Relaxed surfaces of NiScB3 (P-6m2)

Miller indices refer to the conventional cell with roughly a = 3.1 Å, c = 22.4 Å. A slab's termination, or an adsorbate's site, needn't be the most stable one. Unless it was free, the lattice is the bulk crystal's, which may come from another functional.

A (0001) slab (12 B, 4 Ni and 4 Sc atoms), relaxed in RPBE with the first 16 atoms held:
20
Lattice="3.1341 0 0 -1.567 2.7142 0 0 0 35.8403" pbc="T T F"
Ni 0 1.809 6.255
Ni 0 0 7.846
B 0 1.809 9.024
B 1.567 0.905 9.058
Sc 0 0 10.813
B 1.567 0.905 12.597
B 0 1.809 12.595
Sc 0 0 14.4
B 1.567 0.905 16.085
B 0 1.809 16.085
Ni 0 0 17.501
B 1.567 0.905 18.917
B 0 1.809 18.917
Sc 0 0 20.601
B 1.567 0.905 22.404
B 0 1.809 22.406
Sc 0 0 24.169
B 1.567 0.905 25.99
B 0 1.809 25.99
Ni 0 0 27.069

A (0001) slab with H added as an adsorbate (36 B, 1 H, 12 Ni and 12 Sc atoms), relaxed in RPBE with the first 48 atoms held:
61
Lattice="0 5.4284 0 -4.7011 2.7142 0 0 0 35.8403" pbc="T T F"
Ni 0 0 6.254
Ni -1.567 2.714 6.254
Ni -3.134 5.428 6.254
B -1.567 0.905 7.334
B -3.134 1.809 7.334
B 0 1.809 7.334
B -3.134 3.619 7.334
B 0 3.619 7.334
B -1.567 4.524 7.334
Sc 0 0 9.152
Sc -1.567 2.714 9.152
Sc -3.134 5.428 9.152
B -1.567 0.905 10.936
B -3.134 1.809 10.934
B 0 1.809 10.934
B -3.134 3.619 10.936
B 0 3.619 10.936
B -1.567 4.524 10.934
Sc 0 0 12.739
Sc -1.567 2.714 12.739
Sc -3.134 5.428 12.739
B -1.567 0.905 14.423
B -3.134 1.809 14.423
B 0 1.809 14.423
B -3.134 3.619 14.423
B 0 3.619 14.423
B -1.567 4.524 14.423
Ni 0 0 15.84
Ni -1.567 2.714 15.84
Ni -3.134 5.428 15.84
B -1.567 0.905 17.256
B -3.134 1.809 17.256
B 0 1.809 17.256
B -3.134 3.619 17.256
B 0 3.619 17.256
B -1.567 4.524 17.256
Sc 0 0 18.94
Sc -1.567 2.714 18.94
Sc -3.134 5.428 18.94
B -1.567 0.905 20.743
B -3.134 1.809 20.745
B 0 1.809 20.745
B -3.134 3.619 20.743
B 0 3.619 20.743
B -1.567 4.524 20.745
Sc 0 0 22.527
Sc -1.567 2.714 22.527
Sc -3.134 5.428 22.527
B -1.571 0.907 24.284
B -3.13 1.807 24.312
B 0 1.814 24.312
B -3.13 3.621 24.284
B 0 3.615 24.284
B -1.571 4.521 24.312
Ni 0 0 25.46
Ni -1.567 2.714 25.512
Ni -3.134 5.428 25.512
Ni 0 1.732 27.132
Ni -3.201 1.848 27.132
Ni -1.5 4.562 27.132
H 0 0 27.415

A (0001) slab with H added as an adsorbate (36 B, 1 H, 12 Ni and 12 Sc atoms), relaxed in RPBE with the first 48 atoms held:
61
Lattice="0 5.4284 0 -4.7011 2.7142 0 0 0 35.8403" pbc="T T F"
Ni 0 0 6.254
Ni -1.567 2.714 6.254
Ni -3.134 5.428 6.254
B -1.567 0.905 7.334
B -3.134 1.809 7.334
B 0 1.809 7.334
B -3.134 3.619 7.334
B 0 3.619 7.334
B -1.567 4.524 7.334
Sc 0 0 9.152
Sc -1.567 2.714 9.152
Sc -3.134 5.428 9.152
B -1.567 0.905 10.936
B -3.134 1.809 10.934
B 0 1.809 10.934
B -3.134 3.619 10.936
B 0 3.619 10.936
B -1.567 4.524 10.934
Sc 0 0 12.739
Sc -1.567 2.714 12.739
Sc -3.134 5.428 12.739
B -1.567 0.905 14.423
B -3.134 1.809 14.423
B 0 1.809 14.423
B -3.134 3.619 14.423
B 0 3.619 14.423
B -1.567 4.524 14.423
Ni 0 0 15.84
Ni -1.567 2.714 15.84
Ni -3.134 5.428 15.84
B -1.567 0.905 17.256
B -3.134 1.809 17.256
B 0 1.809 17.256
B -3.134 3.619 17.256
B 0 3.619 17.256
B -1.567 4.524 17.256
Sc 0 0 18.94
Sc -1.567 2.714 18.94
Sc -3.134 5.428 18.94
B -1.567 0.905 20.743
B -3.134 1.809 20.745
B 0 1.809 20.745
B -3.134 3.619 20.743
B 0 3.619 20.743
B -1.567 4.524 20.745
Sc 0 0 22.527
Sc -1.567 2.714 22.527
Sc -3.134 5.428 22.527
B -1.567 0.905 24.276
B -3.134 1.831 24.315
B -3.134 3.619 24.304
B 0 3.619 24.276
B -4.682 4.513 24.315
B -1.586 4.513 24.315
Ni -1.491 2.67 25.503
Ni -0.076 5.384 25.503
Ni -3.134 5.516 25.503
Ni -3.134 2.107 27.135
Ni -4.444 4.375 27.135
Ni -1.825 4.375 27.135
H -3.134 3.619 27.945

A (0001) slab (36 B, 12 Ni and 12 Sc atoms), relaxed in RPBE with the first 48 atoms held:
60
Lattice="0 5.4284 0 -4.7011 2.7142 0 0 0 35.8403" pbc="T T F"
Ni 0 0 6.254
Ni -1.567 2.714 6.254
Ni -3.134 5.428 6.254
B -1.567 0.905 7.334
B -3.134 1.809 7.334
B 0 1.809 7.334
B -3.134 3.619 7.334
B 0 3.619 7.334
B -1.567 4.524 7.334
Sc 0 0 9.152
Sc -1.567 2.714 9.152
Sc -3.134 5.428 9.152
B -1.567 0.905 10.936
B -3.134 1.809 10.934
B 0 1.809 10.934
B -3.134 3.619 10.936
B 0 3.619 10.936
B -1.567 4.524 10.934
Sc 0 0 12.739
Sc -1.567 2.714 12.739
Sc -3.134 5.428 12.739
B -1.567 0.905 14.423
B -3.134 1.809 14.423
B 0 1.809 14.423
B -3.134 3.619 14.423
B 0 3.619 14.423
B -1.567 4.524 14.423
Ni 0 0 15.84
Ni -1.567 2.714 15.84
Ni -3.134 5.428 15.84
B -1.567 0.905 17.256
B -3.134 1.809 17.256
B 0 1.809 17.256
B -3.134 3.619 17.256
B 0 3.619 17.256
B -1.567 4.524 17.256
Sc 0 0 18.94
Sc -1.567 2.714 18.94
Sc -3.134 5.428 18.94
B -1.567 0.905 20.743
B -3.134 1.809 20.745
B 0 1.809 20.745
B -3.134 3.619 20.743
B 0 3.619 20.743
B -1.567 4.524 20.745
Sc 0 0 22.527
Sc -1.567 2.714 22.527
Sc -3.134 5.428 22.527
B -1.567 0.905 24.272
B -3.134 1.825 24.313
B -3.134 3.619 24.309
B 0 3.619 24.272
B -4.688 4.516 24.313
B -1.58 4.516 24.313
Ni -1.502 2.676 25.5
Ni -0.065 5.391 25.5
Ni -3.134 5.504 25.5
Ni -3.134 2.123 27.126
Ni -4.43 4.367 27.126
Ni -1.838 4.367 27.126

A (0001) slab with OH added as an adsorbate (36 B, 1 H, 12 Ni, 1 O and 12 Sc atoms), relaxed in RPBE with the first 48 atoms held:
62
Lattice="0 5.4284 0 -4.7011 2.7142 0 0 0 35.8403" pbc="T T F"
Ni 0 0 6.254
Ni -1.567 2.714 6.254
Ni -3.134 5.428 6.254
B -1.567 0.905 7.334
B -3.134 1.809 7.334
B 0 1.809 7.334
B -3.134 3.619 7.334
B 0 3.619 7.334
B -1.567 4.524 7.334
Sc 0 0 9.152
Sc -1.567 2.714 9.152
Sc -3.134 5.428 9.152
B -1.567 0.905 10.936
B -3.134 1.809 10.934
B 0 1.809 10.934
B -3.134 3.619 10.936
B 0 3.619 10.936
B -1.567 4.524 10.934
Sc 0 0 12.739
Sc -1.567 2.714 12.739
Sc -3.134 5.428 12.739
B -1.567 0.905 14.423
B -3.134 1.809 14.423
B 0 1.809 14.423
B -3.134 3.619 14.423
B 0 3.619 14.423
B -1.567 4.524 14.423
Ni 0 0 15.84
Ni -1.567 2.714 15.84
Ni -3.134 5.428 15.84
B -1.567 0.905 17.256
B -3.134 1.809 17.256
B 0 1.809 17.256
B -3.134 3.619 17.256
B 0 3.619 17.256
B -1.567 4.524 17.256
Sc 0 0 18.94
Sc -1.567 2.714 18.94
Sc -3.134 5.428 18.94
B -1.567 0.905 20.743
B -3.134 1.809 20.745
B 0 1.809 20.745
B -3.134 3.619 20.743
B 0 3.619 20.743
B -1.567 4.524 20.745
Sc 0 0 22.527
Sc -1.567 2.714 22.527
Sc -3.134 5.428 22.527
B -1.567 0.905 24.303
B -3.117 1.8 24.324
B -0.017 1.8 24.324
B -3.134 3.619 24.283
B 0 3.619 24.283
B -1.567 4.544 24.324
Ni -4.645 2.682 25.49
Ni -1.567 2.779 25.49
Ni -3.19 5.396 25.49
Ni -3.06 1.766 27.114
Ni -0.074 1.767 27.114
Ni -1.567 4.61 27.115
O -1.567 0.906 28.185
H -1.567 0.906 29.158

A (0001) slab with OH added as an adsorbate (36 B, 1 H, 12 Ni, 1 O and 12 Sc atoms), relaxed in RPBE with the first 48 atoms held:
62
Lattice="0 5.4284 0 -4.7011 2.7142 0 0 0 35.8403" pbc="T T F"
Ni 0 0 6.254
Ni -1.567 2.714 6.254
Ni -3.134 5.428 6.254
B -1.567 0.905 7.334
B -3.134 1.809 7.334
B 0 1.809 7.334
B -3.134 3.619 7.334
B 0 3.619 7.334
B -1.567 4.524 7.334
Sc 0 0 9.152
Sc -1.567 2.714 9.152
Sc -3.134 5.428 9.152
B -1.567 0.905 10.936
B -3.134 1.809 10.934
B 0 1.809 10.934
B -3.134 3.619 10.936
B 0 3.619 10.936
B -1.567 4.524 10.934
Sc 0 0 12.739
Sc -1.567 2.714 12.739
Sc -3.134 5.428 12.739
B -1.567 0.905 14.423
B -3.134 1.809 14.423
B 0 1.809 14.423
B -3.134 3.619 14.423
B 0 3.619 14.423
B -1.567 4.524 14.423
Ni 0 0 15.84
Ni -1.567 2.714 15.84
Ni -3.134 5.428 15.84
B -1.567 0.905 17.256
B -3.134 1.809 17.256
B 0 1.809 17.256
B -3.134 3.619 17.256
B 0 3.619 17.256
B -1.567 4.524 17.256
Sc 0 0 18.94
Sc -1.567 2.714 18.94
Sc -3.134 5.428 18.94
B -1.567 0.905 20.743
B -3.134 1.809 20.745
B 0 1.809 20.745
B -3.134 3.619 20.743
B 0 3.619 20.743
B -1.567 4.524 20.745
Sc 0 0 22.527
Sc -1.567 2.714 22.527
Sc -3.134 5.428 22.527
B -3.131 3.626 24.3
B -4.696 4.53 24.3
B -1.574 4.524 24.3
B -4.696 6.327 24.3
B -1.574 6.333 24.3
B -3.131 7.231 24.3
Ni 0 0 25.45
Ni -1.568 2.714 25.467
Ni -3.132 5.428 25.59
Ni -0.825 1.417 27.322
Ni -3.063 2.717 27.322
Ni -0.823 4.011 27.322
O -0.001 0 28.458
H -0.001 0 29.43

A (0001) slab (36 B, 12 Ni and 12 Sc atoms), relaxed in RPBE with the first 48 atoms held:
60
Lattice="0 5.4284 0 -4.7011 2.7142 0 0 0 35.8403" pbc="T T F"
Ni 0 0 6.254
Ni -1.567 2.714 6.254
Ni -3.134 5.428 6.254
B -1.567 0.905 7.334
B -3.134 1.809 7.334
B 0 1.809 7.334
B -3.134 3.619 7.334
B 0 3.619 7.334
B -1.567 4.524 7.334
Sc 0 0 9.152
Sc -1.567 2.714 9.152
Sc -3.134 5.428 9.152
B -1.567 0.905 10.936
B -3.134 1.809 10.934
B 0 1.809 10.934
B -3.134 3.619 10.936
B 0 3.619 10.936
B -1.567 4.524 10.934
Sc 0 0 12.739
Sc -1.567 2.714 12.739
Sc -3.134 5.428 12.739
B -1.567 0.905 14.423
B -3.134 1.809 14.423
B 0 1.809 14.423
B -3.134 3.619 14.423
B 0 3.619 14.423
B -1.567 4.524 14.423
Ni 0 0 15.84
Ni -1.567 2.714 15.84
Ni -3.134 5.428 15.84
B -1.567 0.905 17.256
B -3.134 1.809 17.256
B 0 1.809 17.256
B -3.134 3.619 17.256
B 0 3.619 17.256
B -1.567 4.524 17.256
Sc 0 0 18.94
Sc -1.567 2.714 18.94
Sc -3.134 5.428 18.94
B -1.567 0.905 20.743
B -3.134 1.809 20.745
B 0 1.809 20.745
B -3.134 3.619 20.743
B 0 3.619 20.743
B -1.567 4.524 20.745
Sc 0 0 22.527
Sc -1.567 2.714 22.527
Sc -3.134 5.428 22.527
B -3.135 3.627 24.292
B -4.688 4.531 24.297
B -1.57 4.525 24.285
B -4.688 6.326 24.297
B -1.57 6.332 24.285
B -3.135 7.229 24.292
Ni -1.572 2.714 25.447
Ni -0.01 5.428 25.453
Ni -3.065 5.428 25.635
Ni -1.027 1.26 27.246
Ni -1.031 4.167 27.245
Ni -3.183 2.708 27.251

A (0001) slab with OH added as an adsorbate (36 B, 1 H, 12 Ni, 1 O and 12 Sc atoms), relaxed in RPBE with the first 48 atoms held:
62
Lattice="0 5.4284 0 -4.7011 2.7142 0 0 0 35.8403" pbc="T T F"
Ni 0 0 6.254
Ni -1.567 2.714 6.254
Ni -3.134 5.428 6.254
B -1.567 0.905 7.334
B -3.134 1.809 7.334
B 0 1.809 7.334
B -3.134 3.619 7.334
B 0 3.619 7.334
B -1.567 4.524 7.334
Sc 0 0 9.152
Sc -1.567 2.714 9.152
Sc -3.134 5.428 9.152
B -1.567 0.905 10.936
B -3.134 1.809 10.934
B 0 1.809 10.934
B -3.134 3.619 10.936
B 0 3.619 10.936
B -1.567 4.524 10.934
Sc 0 0 12.739
Sc -1.567 2.714 12.739
Sc -3.134 5.428 12.739
B -1.567 0.905 14.423
B -3.134 1.809 14.423
B 0 1.809 14.423
B -3.134 3.619 14.423
B 0 3.619 14.423
B -1.567 4.524 14.423
Ni 0 0 15.84
Ni -1.567 2.714 15.84
Ni -3.134 5.428 15.84
B -1.567 0.905 17.256
B -3.134 1.809 17.256
B 0 1.809 17.256
B -3.134 3.619 17.256
B 0 3.619 17.256
B -1.567 4.524 17.256
Sc 0 0 18.94
Sc -1.567 2.714 18.94
Sc -3.134 5.428 18.94
B -1.567 0.905 20.743
B -3.134 1.809 20.745
B 0 1.809 20.745
B -3.134 3.619 20.743
B 0 3.619 20.743
B -1.567 4.524 20.745
Sc 0 0 22.527
Sc -1.567 2.714 22.527
Sc -3.134 5.428 22.527
B -1.567 0.904 24.309
B -0.021 1.813 24.316
B -3.134 3.619 24.251
B 0 3.618 24.318
B -1.553 4.54 24.317
B -3.127 7.217 24.317
Ni -4.611 2.754 25.493
Ni -1.647 2.773 25.494
Ni -3.145 5.33 25.494
Ni -0.158 2.08 27.195
Ni -1.244 4.52 27.196
Ni -3.282 6.968 27.191
O -1.564 6.328 28.111
H -1.564 0.903 29.084

A (0001) slab with OH added as an adsorbate (36 B, 1 H, 12 Ni, 1 O and 12 Sc atoms), relaxed in RPBE with the first 48 atoms held:
62
Lattice="0 5.4284 0 -4.7011 2.7142 0 0 0 35.8403" pbc="T T F"
Ni 0 0 6.254
Ni -1.567 2.714 6.254
Ni -3.134 5.428 6.254
B -1.567 0.905 7.334
B -3.134 1.809 7.334
B 0 1.809 7.334
B -3.134 3.619 7.334
B 0 3.619 7.334
B -1.567 4.524 7.334
Sc 0 0 9.152
Sc -1.567 2.714 9.152
Sc -3.134 5.428 9.152
B -1.567 0.905 10.936
B -3.134 1.809 10.934
B 0 1.809 10.934
B -3.134 3.619 10.936
B 0 3.619 10.936
B -1.567 4.524 10.934
Sc 0 0 12.739
Sc -1.567 2.714 12.739
Sc -3.134 5.428 12.739
B -1.567 0.905 14.423
B -3.134 1.809 14.423
B 0 1.809 14.423
B -3.134 3.619 14.423
B 0 3.619 14.423
B -1.567 4.524 14.423
Ni 0 0 15.84
Ni -1.567 2.714 15.84
Ni -3.134 5.428 15.84
B -1.567 0.905 17.256
B -3.134 1.809 17.256
B 0 1.809 17.256
B -3.134 3.619 17.256
B 0 3.619 17.256
B -1.567 4.524 17.256
Sc 0 0 18.94
Sc -1.567 2.714 18.94
Sc -3.134 5.428 18.94
B -1.567 0.905 20.743
B -3.134 1.809 20.745
B 0 1.809 20.745
B -3.134 3.619 20.743
B 0 3.619 20.743
B -1.567 4.524 20.745
Sc 0 0 22.527
Sc -1.567 2.714 22.527
Sc -3.134 5.428 22.527
B -3.117 1.804 24.305
B -3.115 3.617 24.349
B -4.695 4.505 24.256
B -1.582 4.531 24.3
B -4.694 6.347 24.266
B -1.579 6.323 24.293
Ni -1.441 2.687 25.469
Ni -0.012 5.42 25.471
Ni -3.277 5.457 25.578
Ni -2.988 3.484 27.013
Ni -0.578 1.494 27.405
Ni -0.635 4.049 27.386
O -0.831 5.478 28.646
H -1.757 5.508 28.954
